Relaxed structures from a DFT study of an O vacancy in amorphous In-Ga oxide (In:Ga = 1:5)

They can include metastable forms and reference structures, such as a clean host or a free molecule. Learned potentials proposed many of the starting structures, and made any amorphous part.

A periodic cell (Ga60In12O107, charge +2), relaxed in HSE06:
179
Lattice="12.9808 0 0 0 12.9808 0 0 0 12.9808" pbc="T T T"
Ga 1.069 10.512 0.011
O 6.257 9.763 0.128
O 12.81 11.89 0.081
Ga 0.674 7.419 0.542
O 10.575 8.309 0.489
O 8.448 0.696 0.689
O 4.476 2.088 0.743
O 2.107 3.758 0.701
O 2.488 7.305 0.805
O 12.323 4.221 0.905
O 0.532 1.715 0.986
Ga 3.94 3.809 1.024
Ga 5.935 6.209 1.041
O 9.168 10.833 0.996
O 7.753 3.77 1.119
Ga 12.715 0.123 1.44
Ga 5.079 0.332 1.708
Ga 7.704 2.012 1.722
In 10.828 2.769 1.722
In 10.7 6.512 1.663
O 5.172 7.775 1.656
O 10.959 0.594 1.802
Ga 10.143 9.499 1.819
O 1.426 10.395 1.766
Ga 9.441 12.498 1.784
Ga 5.744 9.687 1.898
O 7.519 6.225 1.99
O 12.728 7.015 2.027
Ga 0.723 3.439 2.088
O 4.755 5.066 2.119
O 5.878 11.648 2.246
Ga 3.438 7.966 2.269
O 3.943 9.769 2.436
O 3.423 12.905 2.545
O 10.214 4.737 2.586
O 6.329 1.329 2.716
Ga 2.787 11.142 2.809
Ga 8.187 4.62 2.883
O 11.061 10.66 2.886
O 8.999 2.501 3.015
O 9.827 8.015 3.012
O 0.453 12.664 3.05
O 12.21 2.718 3.34
O 2.082 2.811 3.337
O 7.011 9.545 3.307
O 8.639 12.134 3.448
O 0.646 4.955 3.494
In 7.685 7.558 3.637
In 0.008 10.476 3.563
Ga 0.731 6.902 3.711
Ga 6.956 11.441 3.694
Ga 2.952 1.27 3.774
O 6.59 3.903 3.762
O 2.547 7.367 3.779
Ga 5.234 5.146 3.917
O 8.456 5.719 4.332
O 12.696 8.397 4.267
O 1.922 10.495 4.314
In 11.463 4.49 4.367
In 12.476 0.834 4.465
Ga 6.238 2.245 4.458
O 5.777 6.803 4.479
Ga 10.918 8.056 4.622
O 4.436 1.96 4.689
Ga 1.963 4.251 4.696
Ga 9.294 1.967 4.775
O 10.499 0.658 4.944
In 10.092 11.521 4.876
O 3.788 4.783 5.038
O 2.72 0.017 5.116
O 11.003 6.347 5.299
O 12.18 11.603 5.263
O 6.148 12.111 5.284
O 7.654 1.544 5.432
O 10.061 9.431 5.429
O 9.859 3.585 5.557
O 1.26 5.974 5.668
Ga 4.392 12.412 5.75
O 8.035 7.721 5.907
In 2.931 7.179 6.035
O 2.161 3.032 6.11
Ga 2.153 10.389 6.11
Ga 4.051 3.141 6.248
Ga 6.26 7.163 6.247
O 3.949 10.656 6.219
O 0.35 1.113 6.297
O 12.329 3.984 6.27
In 9.011 5.751 6.264
O 5.927 3.074 6.472
O 8.75 11.323 6.533
Ga 8.56 9.391 6.575
O 1.572 8.735 6.66
O 4.703 7.936 6.809
Ga 2.068 0.494 6.879
O 6.723 9.742 6.915
Ga 0.072 5.532 7.038
Ga 6.977 11.675 7.019
Ga 12.589 11.713 7.041
O 4.043 0.585 7.192
O 6.946 5.715 7.159
O 1.433 11.704 7.205
Ga 7.449 1.965 7.278
Ga 10.623 3.394 7.305
Ga 0.6 2.714 7.362
O 9.376 1.975 7.639
Ga 4.918 9.709 7.555
O 12.101 9.991 7.715
O 4.083 4.07 7.932
Ga 0.156 8.506 7.851
O 7.019 0.329 8.039
Ga 5.949 4.413 7.995
O 10.11 5.094 7.971
O 12.237 6.859 8
O 11.374 12.518 8.12
O 0.955 4.392 8.241
O 2.632 6.622 8.165
O 9.218 9.149 8.334
O 5.533 11.343 8.321
O 1.763 1.569 8.419
O 11.931 2.552 8.371
O 7.099 3.13 8.71
Ga 2.63 4.87 8.733
Ga 10.197 0.791 8.798
In 10.441 10.755 8.803
Ga 4.637 12.87 8.791
O 3.524 9.468 8.896
Ga 10.909 6.102 9.415
Ga 2.719 7.911 9.434
O 9.139 12.319 9.466
O 0.931 8.532 9.56
O 3.011 12.355 9.551
Ga 8.298 8.436 9.698
O 5.775 5.267 9.756
O 6.596 7.921 9.947
Ga 7.337 12.927 9.921
Ga 1.77 0.656 10.02
Ga 11.941 2.839 10.187
O 9 6.707 10.157
O 5.464 0.496 10.286
Ga 3.086 10.678 10.274
O 10.512 1.73 10.381
Ga 7.09 2.936 10.505
O 0.07 0.505 10.578
O 11.518 4.708 10.555
O 2.859 4.835 10.553
Ga 7.189 6.112 10.639
O 11.396 7.546 10.632
O 11.61 10.529 10.627
Ga 12.638 8.947 10.828
O 7.92 1.397 10.985
Ga 4.612 4.527 10.952
O 3.468 7.528 11.085
O 5.386 2.915 11.243
O 7.89 4.418 11.227
O 7.272 11.548 11.172
O 9.01 9.085 11.269
O 4.552 10.308 11.277
O 1.613 10.746 11.302
O 0.353 3.143 11.371
Ga 12.094 12.201 11.375
O 2.721 1.447 11.484
In 5.388 8.41 11.632
Ga 9.964 7.559 11.849
Ga 4.592 1.325 11.864
In 9.09 10.994 11.927
Ga 9.505 1.27 11.961
O 10.375 12.603 12.025
Ga 12.625 4.703 12.115
Ga 2.718 6.157 12.126
O 0.818 6.132 12.168
Ga 5.782 11.302 12.193
O 6.432 6.684 12.285
Ga 1.523 2.341 12.555
O 0.19 8.91 12.595
Ga 8.901 4.347 12.725
O 4.254 5.161 12.671
O 10.02 2.866 12.785
O 9.867 5.904 12.801
O 5.061 12.804 12.896

A periodic cell (Ga60In12O107), relaxed in r2SCAN:
179
Lattice="12.9808 0 0 0 12.9808 0 0 0 12.9808" pbc="T T T"
Ga 1.076 10.566 0.022
O 6.278 9.755 0.102
O 12.969 12.067 0.083
Ga 0.652 7.52 0.498
O 2.141 3.922 0.637
O 10.576 8.128 0.558
O 2.469 7.412 0.726
O 8.642 0.576 0.758
O 0.561 1.918 0.918
O 4.359 1.964 0.878
Ga 5.692 6.101 0.918
O 7.513 3.533 1.019
O 12.273 4.442 1.01
O 9.229 10.764 0.994
Ga 12.904 0.296 1.45
Ga 3.687 3.503 1.6
O 5.105 7.743 1.57
Ga 5.09 0.281 1.742
Ga 7.768 1.867 1.706
In 10.854 2.819 1.827
O 9.623 4.71 1.766
In 10.944 6.316 1.779
Ga 10.177 9.395 1.814
O 1.353 10.432 1.806
Ga 9.668 12.375 1.845
Ga 5.753 9.628 1.866
O 11.153 0.551 2.047
Ga 0.711 3.66 2.018
O 7.2 6.094 1.989
O 12.854 7.226 2.087
O 4.546 4.995 2.241
Ga 3.405 7.925 2.249
O 5.928 11.596 2.214
O 3.952 9.722 2.426
O 3.481 12.739 2.585
O 6.393 1.227 2.745
Ga 7.966 4.54 2.743
O 11.152 10.655 2.739
Ga 2.79 11.032 2.833
O 9.018 2.491 3.039
O 0.839 0.177 3.076
O 2.58 2.803 3.136
O 9.824 7.982 3.054
O 12.356 2.833 3.317
O 1.208 4.974 3.293
O 7.025 9.491 3.265
O 8.71 12.081 3.466
Ga 2.525 1.005 3.582
In 7.704 7.476 3.554
In 12.948 10.232 3.613
Ga 7.003 11.391 3.665
O 6.497 3.866 3.85
Ga 0.75 6.826 3.763
O 2.511 7.513 3.797
Ga 5.21 5.199 3.962
O 8.589 5.62 4.176
O 1.865 10.522 4.341
In 12.395 0.955 4.408
Ga 6.254 2.149 4.444
In 11.297 4.863 4.417
O 12.62 8.312 4.439
O 5.82 6.849 4.457
Ga 2.241 4.207 4.63
Ga 10.803 8.063 4.722
Ga 9.276 2.074 4.828
O 4.58 1.582 4.866
In 10.057 11.638 5.009
O 10.474 0.754 5.056
O 12.196 11.675 5.135
O 2.639 0.038 5.158
O 3.793 5.099 5.153
O 6.239 12.12 5.268
O 9.963 9.548 5.378
O 7.669 1.569 5.494
O 9.802 3.682 5.602
O 1.169 6.02 5.607
Ga 4.469 12.713 5.592
O 10.737 6.558 5.718
O 7.986 7.727 5.875
O 2.279 2.97 6.031
In 2.969 7.099 5.972
Ga 2.236 10.431 6.124
Ga 6.211 7.233 6.239
O 3.994 10.887 6.201
O 0.301 1.158 6.264
O 12.274 4.039 6.29
In 8.844 5.726 6.263
Ga 4.094 2.645 6.594
O 5.933 3.048 6.63
Ga 8.535 9.39 6.59
O 1.658 8.758 6.657
O 8.817 11.379 6.736
O 4.674 8.053 6.762
Ga 1.981 0.482 6.863
O 6.728 9.811 6.864
Ga 12.575 11.716 6.95
Ga 0.095 5.555 7.034
Ga 6.993 11.737 7.036
O 4.051 0.741 7.246
O 6.818 5.727 7.15
O 1.405 11.7 7.229
Ga 0.566 2.747 7.305
Ga 10.615 3.48 7.328
Ga 7.474 2.033 7.361
Ga 4.911 9.817 7.491
O 12.058 10.001 7.597
O 9.384 2.028 7.663
Ga 0.176 8.549 7.773
O 9.994 5.116 8.007
O 12.311 6.889 8.013
O 11.372 12.552 8.025
O 7.017 0.386 8.091
O 4.072 3.874 8.121
Ga 5.916 4.398 8.094
O 1.007 4.38 8.196
O 2.713 6.569 8.161
O 9.226 9.135 8.336
O 5.562 11.391 8.346
O 1.756 1.601 8.372
O 11.917 2.529 8.354
In 10.397 10.816 8.735
Ga 10.283 0.868 8.791
O 7.151 3.183 8.849
Ga 2.658 4.833 8.81
O 3.538 9.527 8.848
Ga 4.693 12.929 8.818
Ga 10.897 6.19 9.305
Ga 2.746 7.938 9.362
O 0.981 8.64 9.48
O 3.043 12.404 9.542
O 9.203 12.414 9.536
O 5.813 5.278 9.847
Ga 8.332 8.48 9.762
O 6.621 7.962 9.922
Ga 7.381 0.029 9.973
Ga 1.822 0.73 10.005
Ga 11.951 2.935 10.16
O 9.044 6.753 10.196
O 5.486 0.57 10.326
O 11.557 4.786 10.324
Ga 3.103 10.706 10.252
O 10.554 1.772 10.4
O 0.113 0.609 10.546
O 11.45 7.665 10.505
O 11.681 10.645 10.549
Ga 7.177 3.028 10.669
O 2.871 4.798 10.651
Ga 7.262 6.134 10.704
Ga 12.688 9.05 10.749
O 3.427 7.551 11.038
O 7.953 1.432 11.106
Ga 4.651 4.575 11.096
O 7.309 11.568 11.161
O 9.133 9.117 11.295
O 4.567 10.332 11.258
O 1.636 10.787 11.304
O 2.741 1.588 11.448
O 5.457 2.972 11.413
O 8.028 4.494 11.391
Ga 12.178 12.281 11.364
O 0.213 3.337 11.451
In 5.371 8.39 11.615
Ga 10.127 7.534 11.826
Ga 4.606 1.382 11.935
In 9.151 11.045 11.93
Ga 9.593 1.278 11.997
Ga 12.281 4.939 12.108
O 10.491 12.626 12.096
O 0.728 6.206 12.158
Ga 2.671 6.166 12.154
Ga 5.815 11.303 12.184
O 6.545 6.772 12.303
Ga 1.525 2.573 12.454
O 10.454 5.775 12.541
O 0.114 9.024 12.567
O 4.323 5.386 12.715
O 10.13 2.82 12.847
Ga 9.032 4.36 12.949
O 5.115 12.817 12.897

A periodic cell (Ga60In12O107), relaxed in HSE06:
179
Lattice="12.9808 0 0 0 12.9808 0 0 0 12.9808" pbc="T T T"
Ga 1.054 10.55 0.027
O 6.246 9.758 0.102
O 12.963 12.058 0.077
Ga 0.656 7.507 0.498
O 10.569 8.099 0.579
O 2.13 3.885 0.664
O 2.473 7.439 0.702
O 8.643 0.56 0.767
O 0.561 1.894 0.921
O 4.365 1.954 0.869
Ga 5.676 6.106 0.922
O 7.53 3.523 1.029
O 12.266 4.423 1.005
O 9.226 10.751 1.01
Ga 12.884 0.286 1.446
Ga 3.688 3.483 1.597
O 5.096 7.737 1.595
Ga 5.085 0.271 1.737
Ga 7.779 1.86 1.709
In 10.844 2.815 1.835
O 9.621 4.712 1.764
In 10.951 6.298 1.795
Ga 10.178 9.381 1.82
O 1.337 10.431 1.806
Ga 5.74 9.624 1.868
Ga 9.662 12.361 1.861
O 11.14 0.539 2.035
Ga 0.688 3.661 2.02
O 7.184 6.091 1.994
O 12.873 7.159 2.078
O 4.557 4.969 2.231
Ga 3.391 7.931 2.237
O 5.915 11.591 2.228
O 3.938 9.722 2.412
O 3.465 12.728 2.562
O 6.392 1.223 2.732
Ga 7.961 4.545 2.74
O 11.169 10.644 2.712
Ga 2.777 11.023 2.821
O 9.025 2.486 3.043
O 0.811 0.172 3.078
O 2.632 2.765 3.15
O 9.802 7.99 3.063
O 12.352 2.806 3.292
O 1.211 4.928 3.33
O 7.006 9.48 3.264
O 8.709 12.047 3.475
Ga 2.494 0.97 3.557
In 7.695 7.47 3.552
In 12.936 10.241 3.62
Ga 6.995 11.373 3.67
O 6.498 3.858 3.846
Ga 0.746 6.809 3.772
O 2.499 7.512 3.778
Ga 5.218 5.198 3.949
O 8.57 5.622 4.181
O 1.848 10.547 4.335
In 12.379 0.962 4.406
Ga 6.276 2.137 4.429
In 11.286 4.888 4.43
O 12.595 8.322 4.391
O 5.834 6.834 4.461
Ga 2.305 4.133 4.589
Ga 10.788 8.075 4.717
Ga 9.283 2.091 4.837
O 4.629 1.577 4.911
O 10.466 0.755 5.037
In 10.039 11.647 5.033
O 3.783 5.12 5.12
O 12.171 11.676 5.143
O 2.657 0.058 5.151
O 6.237 12.107 5.272
O 9.959 9.557 5.39
O 7.68 1.585 5.499
O 9.808 3.695 5.609
O 1.132 6.108 5.608
Ga 4.477 12.726 5.608
O 10.718 6.576 5.717
In 2.956 7.113 5.949
O 7.979 7.739 5.882
O 2.326 2.966 6.039
Ga 2.23 10.456 6.114
O 0.311 1.214 6.229
Ga 6.208 7.235 6.237
O 3.986 10.9 6.192
O 12.269 4.065 6.295
In 8.84 5.745 6.26
Ga 4.129 2.634 6.616
Ga 8.533 9.396 6.605
O 5.957 3.057 6.664
O 4.664 8.063 6.726
O 1.656 8.787 6.653
O 8.8 11.38 6.729
Ga 1.969 0.515 6.837
O 6.725 9.812 6.887
Ga 0.099 5.575 7.023
Ga 6.988 11.74 7.038
Ga 12.562 11.699 6.953
O 6.826 5.74 7.156
O 1.39 11.733 7.197
O 4.043 0.744 7.263
Ga 0.563 2.769 7.306
Ga 10.615 3.503 7.336
Ga 7.481 2.037 7.372
Ga 4.903 9.826 7.471
O 12.061 10 7.614
O 9.394 2.042 7.666
Ga 0.183 8.552 7.772
O 9.995 5.139 8.007
O 12.312 6.897 8.012
O 11.361 12.55 8.017
O 7.029 0.388 8.097
O 4.096 3.89 8.122
Ga 5.942 4.404 8.106
O 2.732 6.584 8.138
O 1.034 4.402 8.163
O 5.548 11.406 8.325
O 1.737 1.601 8.365
O 11.924 2.561 8.355
O 9.221 9.166 8.356
Ga 10.271 0.864 8.789
Ga 2.679 4.85 8.786
O 3.54 9.536 8.838
In 10.411 10.82 8.765
Ga 4.678 12.924 8.829
O 7.171 3.189 8.866
Ga 10.918 6.192 9.306
Ga 2.757 7.946 9.34
O 0.988 8.624 9.474
O 9.199 12.416 9.522
O 3.033 12.403 9.561
Ga 8.36 8.481 9.784
O 5.835 5.276 9.864
O 6.652 7.965 9.948
Ga 7.383 0.036 9.975
Ga 1.816 0.738 9.998
Ga 11.944 2.939 10.162
O 9.054 6.758 10.23
O 5.483 0.567 10.327
O 11.571 4.789 10.322
Ga 3.103 10.7 10.254
O 10.564 1.76 10.398
O 11.461 7.664 10.508
O 11.718 10.642 10.531
O 0.121 0.587 10.553
O 2.886 4.83 10.624
Ga 7.176 3.036 10.682
Ga 7.268 6.142 10.728
Ga 12.707 9.046 10.749
O 3.443 7.567 11.015
O 7.96 1.438 11.104
Ga 4.652 4.58 11.095
O 4.587 10.331 11.226
O 7.31 11.582 11.175
O 9.17 9.13 11.303
O 1.651 10.725 11.32
O 2.733 1.595 11.445
O 5.449 2.972 11.407
O 8.023 4.498 11.416
Ga 12.17 12.272 11.363
O 0.203 3.325 11.458
In 5.378 8.398 11.599
Ga 10.152 7.525 11.836
Ga 4.599 1.382 11.934
Ga 9.595 1.265 11.994
In 9.117 11.038 11.967
Ga 12.289 4.936 12.11
Ga 2.682 6.196 12.124
O 10.472 12.601 12.071
O 0.743 6.193 12.164
Ga 5.804 11.305 12.177
O 6.517 6.778 12.309
Ga 1.51 2.556 12.464
O 10.477 5.761 12.543
O 0.097 9.005 12.573
O 4.306 5.39 12.709
O 10.122 2.798 12.862
O 5.104 12.811 12.893
Ga 9.043 4.348 12.955

A periodic cell (Ga60In12O107), relaxed in r2SCAN:
179
Lattice="12.9808 0 0 0 12.9808 0 0 0 12.9808" pbc="T T T"
Ga 1.057 10.554 0.02
O 6.316 9.801 0.094
O 12.896 12.012 0.093
Ga 0.67 7.487 0.505
O 2.108 3.911 0.615
O 10.581 8.145 0.585
O 8.57 0.594 0.731
O 2.491 7.327 0.724
O 4.391 2.065 0.787
O 0.559 1.858 0.938
Ga 5.764 6.143 0.942
O 7.476 3.59 1.009
O 12.301 4.391 1.033
O 9.214 10.777 1.022
Ga 3.886 3.785 1.128
Ga 12.831 0.256 1.444
O 5.114 7.785 1.494
Ga 5.052 0.328 1.733
Ga 7.728 1.913 1.681
In 10.853 2.831 1.805
O 9.627 4.709 1.762
In 10.951 6.321 1.815
Ga 10.187 9.418 1.838
Ga 5.76 9.666 1.85
O 1.359 10.411 1.795
Ga 9.594 12.418 1.836
O 11.085 0.574 2
O 7.284 6.161 1.969
Ga 0.769 3.593 2.085
O 12.871 7.221 2.093
O 4.594 5.092 2.212
Ga 3.425 7.913 2.229
O 5.881 11.632 2.226
O 3.956 9.72 2.396
O 3.419 12.769 2.524
O 6.35 1.272 2.721
Ga 7.98 4.571 2.749
O 11.138 10.683 2.783
Ga 2.799 11.029 2.803
O 8.985 2.508 3.016
O 0.732 0.066 3.078
O 9.832 8.009 3.078
O 2.297 2.738 3.202
O 12.293 2.824 3.345
O 1.162 4.985 3.349
O 7.011 9.521 3.262
Ga 2.39 0.957 3.544
O 8.671 12.111 3.463
In 7.724 7.514 3.57
In 12.96 10.284 3.617
Ga 6.97 11.419 3.669
O 6.491 3.898 3.83
Ga 0.766 6.847 3.779
O 2.539 7.516 3.783
Ga 5.195 5.211 3.968
O 8.586 5.642 4.184
O 1.892 10.529 4.328
In 12.361 0.963 4.427
Ga 6.233 2.183 4.428
In 11.329 4.845 4.399
O 5.816 6.866 4.44
O 12.636 8.354 4.421
Ga 2.241 4.113 4.591
Ga 10.833 8.078 4.735
Ga 9.261 2.083 4.802
O 4.568 1.624 4.88
O 10.437 0.745 5.039
In 10.053 11.624 4.972
O 2.622 0.049 5.142
O 3.763 5.073 5.122
O 12.187 11.685 5.162
O 6.211 12.148 5.264
O 9.987 9.551 5.409
O 7.649 1.598 5.473
O 9.806 3.684 5.584
O 1.124 6.128 5.632
Ga 4.448 12.752 5.581
O 10.771 6.556 5.71
O 7.993 7.753 5.863
In 2.96 7.109 5.965
O 2.279 2.996 6.097
Ga 2.236 10.459 6.117
Ga 6.214 7.263 6.222
O 3.989 10.921 6.221
O 0.293 1.193 6.258
O 12.276 4.054 6.278
In 8.866 5.749 6.259
Ga 4.095 2.661 6.604
O 5.93 3.082 6.623
Ga 8.531 9.418 6.591
O 4.667 8.068 6.745
O 1.673 8.791 6.671
O 8.789 11.395 6.694
O 6.713 9.819 6.848
Ga 1.964 0.511 6.853
Ga 0.057 5.588 7.021
Ga 12.568 11.706 6.969
Ga 6.977 11.753 7.02
O 6.827 5.76 7.133
O 4.03 0.755 7.246
O 1.399 11.725 7.222
Ga 7.472 2.052 7.339
Ga 0.565 2.776 7.31
Ga 10.61 3.483 7.314
Ga 4.905 9.828 7.49
O 9.381 2.029 7.643
O 12.069 9.998 7.63
Ga 0.197 8.552 7.786
O 10.002 5.123 8.005
O 12.297 6.91 8.037
O 11.377 12.553 8.05
O 6.99 0.411 8.07
O 4.082 3.884 8.144
Ga 5.927 4.426 8.065
O 0.979 4.417 8.199
O 2.741 6.579 8.155
O 11.911 2.547 8.348
O 9.209 9.163 8.343
O 1.731 1.606 8.384
O 5.569 11.394 8.356
Ga 10.261 0.865 8.778
O 7.179 3.224 8.818
Ga 2.643 4.841 8.778
In 10.408 10.815 8.765
Ga 4.666 12.919 8.805
O 3.568 9.515 8.883
Ga 10.9 6.193 9.32
Ga 2.774 7.924 9.379
O 1.008 8.623 9.495
O 3.021 12.395 9.538
O 9.174 12.415 9.5
O 5.817 5.321 9.809
Ga 8.343 8.496 9.777
Ga 7.363 0.027 9.944
Ga 1.796 0.721 10.004
O 6.629 7.989 9.957
Ga 11.928 2.943 10.155
O 9.046 6.765 10.199
O 5.463 0.542 10.319
O 11.539 4.786 10.348
Ga 3.08 10.704 10.26
O 10.537 1.771 10.385
O 11.452 7.67 10.518
O 0.099 0.595 10.579
Ga 7.2 3.044 10.632
O 2.867 4.806 10.628
O 11.683 10.627 10.555
Ga 7.263 6.151 10.686
Ga 12.706 9.041 10.754
Ga 4.654 4.568 11.005
O 7.935 1.436 11.073
O 3.458 7.498 11.056
O 7.279 11.575 11.143
O 5.457 2.97 11.318
O 9.139 9.121 11.316
O 4.511 10.337 11.323
O 1.602 10.788 11.297
O 2.722 1.585 11.438
O 8.023 4.513 11.38
Ga 12.144 12.264 11.366
O 0.19 3.311 11.457
In 5.368 8.419 11.641
Ga 4.599 1.392 11.89
Ga 10.15 7.549 11.852
Ga 9.567 1.281 11.976
In 9.088 11.04 11.968
Ga 12.278 4.91 12.14
Ga 2.648 6.118 12.131
O 10.442 12.617 12.07
O 0.718 6.185 12.15
Ga 5.788 11.337 12.179
O 6.469 6.734 12.275
Ga 1.485 2.525 12.469
O 10.462 5.786 12.564
O 0.139 8.988 12.567
O 4.319 5.203 12.74
O 10.091 2.824 12.833
Ga 9.023 4.383 12.945
O 5.082 12.844 12.899

A periodic cell (Ga60In12O107), relaxed in HSE06:
179
Lattice="12.9808 0 0 0 12.9808 0 0 0 12.9808" pbc="T T T"
Ga 1.035 10.538 0.022
O 6.274 9.799 0.097
O 12.893 12.005 0.084
Ga 0.678 7.475 0.498
O 2.104 3.873 0.64
O 10.563 8.115 0.605
O 8.568 0.585 0.74
O 2.5 7.356 0.7
O 4.405 2.068 0.773
O 0.564 1.828 0.944
O 7.496 3.583 1.022
O 12.307 4.361 1.037
Ga 5.761 6.159 0.96
O 9.217 10.768 1.032
Ga 3.889 3.786 1.099
Ga 12.817 0.241 1.444
O 5.113 7.781 1.55
Ga 5.046 0.323 1.731
Ga 7.739 1.91 1.689
In 10.852 2.827 1.812
O 9.631 4.707 1.762
In 10.961 6.303 1.833
Ga 10.185 9.405 1.844
O 1.337 10.418 1.794
Ga 9.586 12.41 1.847
Ga 5.743 9.665 1.859
O 11.074 0.562 1.982
O 7.289 6.166 1.97
Ga 0.764 3.578 2.102
O 12.886 7.175 2.077
O 4.622 5.071 2.189
Ga 3.409 7.928 2.222
O 5.869 11.631 2.239
O 3.933 9.73 2.372
O 3.404 12.768 2.512
O 6.347 1.271 2.712
Ga 7.981 4.578 2.748
O 11.147 10.669 2.766
Ga 2.778 11.032 2.79
O 8.995 2.502 3.021
O 0.706 0.06 3.086
O 9.81 8.019 3.088
O 2.287 2.711 3.215
O 12.291 2.797 3.332
O 6.991 9.516 3.267
O 1.163 4.961 3.376
Ga 2.362 0.933 3.532
O 8.669 12.08 3.468
In 7.718 7.51 3.573
In 12.947 10.284 3.624
Ga 6.962 11.407 3.675
O 6.492 3.893 3.826
Ga 0.76 6.832 3.775
O 2.524 7.521 3.769
Ga 5.199 5.207 3.954
O 8.569 5.644 4.194
O 1.874 10.552 4.32
In 12.349 0.968 4.43
Ga 6.248 2.176 4.417
In 11.318 4.864 4.41
O 5.83 6.848 4.443
O 12.613 8.353 4.381
Ga 2.268 4.079 4.58
Ga 10.818 8.085 4.731
Ga 9.268 2.094 4.809
O 4.6 1.625 4.91
O 10.43 0.741 5.018
In 10.037 11.626 4.987
O 2.636 0.066 5.14
O 3.755 5.088 5.087
O 12.164 11.679 5.17
O 6.206 12.14 5.267
O 9.984 9.556 5.421
O 7.658 1.614 5.476
O 9.815 3.69 5.591
O 1.108 6.184 5.632
Ga 4.453 12.764 5.594
O 10.754 6.571 5.714
In 2.95 7.129 5.943
O 7.986 7.763 5.871
O 2.312 2.998 6.106
Ga 2.229 10.481 6.106
O 0.301 1.234 6.232
Ga 6.212 7.259 6.218
O 3.98 10.929 6.21
O 12.274 4.075 6.28
In 8.866 5.765 6.258
Ga 4.12 2.655 6.62
O 5.948 3.085 6.65
Ga 8.528 9.422 6.603
O 4.662 8.076 6.71
O 1.668 8.815 6.663
O 8.771 11.394 6.68
Ga 1.954 0.533 6.835
O 6.711 9.821 6.869
Ga 0.067 5.6 7.012
Ga 12.554 11.691 6.971
Ga 6.971 11.756 7.022
O 6.837 5.769 7.137
O 1.383 11.748 7.196
O 4.027 0.759 7.259
Ga 7.478 2.053 7.349
Ga 0.567 2.792 7.309
Ga 10.612 3.501 7.321
Ga 4.898 9.836 7.469
O 9.39 2.039 7.647
O 12.07 9.996 7.644
Ga 0.202 8.554 7.781
O 10.007 5.142 8.007
O 12.304 6.913 8.031
O 11.364 12.548 8.043
O 7.003 0.411 8.077
O 4.104 3.903 8.14
Ga 5.952 4.431 8.074
O 2.755 6.595 8.131
O 1.004 4.433 8.171
O 11.921 2.577 8.348
O 5.554 11.408 8.335
O 1.719 1.605 8.376
O 9.202 9.191 8.362
Ga 10.248 0.858 8.777
O 7.197 3.228 8.831
Ga 2.662 4.859 8.751
In 10.42 10.815 8.79
Ga 4.655 12.917 8.814
O 3.567 9.524 8.869
Ga 10.929 6.19 9.322
Ga 2.78 7.933 9.356
O 1.011 8.608 9.486
O 9.169 12.412 9.488
O 3.014 12.396 9.551
O 5.839 5.317 9.823
Ga 8.372 8.493 9.799
Ga 7.365 0.033 9.949
Ga 1.793 0.731 9.998
O 6.66 7.99 9.986
Ga 11.925 2.945 10.156
O 9.054 6.768 10.242
O 5.461 0.539 10.321
O 11.559 4.786 10.35
Ga 3.081 10.702 10.257
O 10.548 1.759 10.382
O 11.462 7.668 10.517
O 11.714 10.626 10.538
O 0.108 0.571 10.58
Ga 7.199 3.054 10.642
O 2.88 4.838 10.595
Ga 7.266 6.158 10.716
Ga 12.722 9.039 10.75
Ga 4.652 4.569 10.995
O 3.468 7.516 11.032
O 7.944 1.444 11.067
O 7.283 11.593 11.167
O 5.45 2.97 11.306
O 9.178 9.135 11.321
O 4.535 10.341 11.282
O 1.618 10.726 11.309
O 2.716 1.59 11.436
O 8.015 4.518 11.408
Ga 12.138 12.259 11.365
O 0.181 3.292 11.466
In 5.37 8.43 11.618
Ga 4.592 1.392 11.89
Ga 10.174 7.535 11.86
Ga 9.57 1.272 11.973
In 9.067 11.035 11.995
O 10.426 12.599 12.046
Ga 2.661 6.143 12.101
Ga 12.29 4.897 12.152
O 0.738 6.166 12.158
Ga 5.778 11.34 12.177
O 6.427 6.74 12.284
Ga 1.474 2.508 12.483
O 10.493 5.768 12.57
O 0.122 8.97 12.57
O 4.29 5.201 12.723
O 10.088 2.805 12.845
O 5.064 12.838 12.899
Ga 9.037 4.37 12.955
